Relaxed point defects in Cd3BeSe4 (P-43m)

Each is one defect in a periodic cell, named by the atoms that it adds and removes. Nearby atoms may have rearranged, and its site needn't be the most stable one. Unless it was free, the lattice is the bulk crystal's, which may come from another functional.

One interstitial As atom (AsBe8Cd24Se32, net moment 1 μB), relaxed in r2SCAN+rVV10 with the lattice free:
65
Lattice="-11.761 -0.0381 -0.075 0.0751 0.0381 11.761 11.8744 11.8795 11.8743" pbc="T T T"
Se -4.538 1.292 1.281
As -9.512 2 2.147
Cd -2.875 0.029 2.907
Cd -5.799 2.92 2.946
Se -1.221 1.349 4.513
Se -7.037 1.293 4.621
Se -4.473 4.563 4.566
Se 1.449 4.721 4.748
Be -5.76 0.019 5.899
Cd -8.712 2.92 5.859
Cd -2.811 2.972 5.881
Be -5.778 5.891 5.881
Be 0.099 5.978 5.99
Se -10.377 1.292 7.121
Se -4.495 1.381 7.163
Se -7.092 4.563 7.185
Se -1.209 4.59 7.235
Se -4.465 7.221 7.194
Cd -8.752 0.029 8.784
Cd -5.777 2.972 8.847
Cd -2.838 5.916 8.82
Cd 3.063 5.967 8.839
Cd 0.073 2.927 8.866
Cd 5.968 8.877 8.886
Se -1.416 1.22 10.242
Se -7.145 1.349 10.438
Se -4.423 4.59 10.449
Se 1.415 4.642 10.411
Se -1.215 7.244 10.443
Se 1.45 10.435 10.447
Se 4.694 7.24 10.5
Se 7.271 10.503 10.516
Be -0.041 11.622 11.617
Cd -2.792 2.927 11.731
Cd 3.228 3.284 11.744
Cd -2.823 8.881 11.744
Be 0.108 5.938 11.766
Be -5.668 5.978 11.757
Cd 3.069 8.847 11.819
Be 6.001 11.857 11.844
Se 0.692 1.69 12.351
Se -1.247 4.642 13.073
Se -6.911 4.721 13.107
Se 1.452 7.209 13.111
Se -4.4 7.291 13.087
Se -1.211 10.435 13.108
Se 4.717 10.463 13.125
Cd -2.819 5.967 14.722
Cd 0.16 8.847 14.728
Cd 3.112 5.962 14.77
Cd 6.069 8.934 14.809
Cd 0.085 3.284 14.886
Cd 3.271 11.671 14.93
Se -1.158 7.24 16.352
Se 4.744 7.297 16.402
Se 1.467 10.463 16.375
Se 7.394 10.572 16.413
Cd -2.772 8.877 17.627
Cd 3.151 8.934 17.727
Be 0.186 11.857 17.659
Se -1.142 10.503 18.929
Se 1.503 7.329 19.019
Se 4.755 10.572 19.052
Cd 8.875 11.776 20.533
Cd 0.161 8.919 20.596
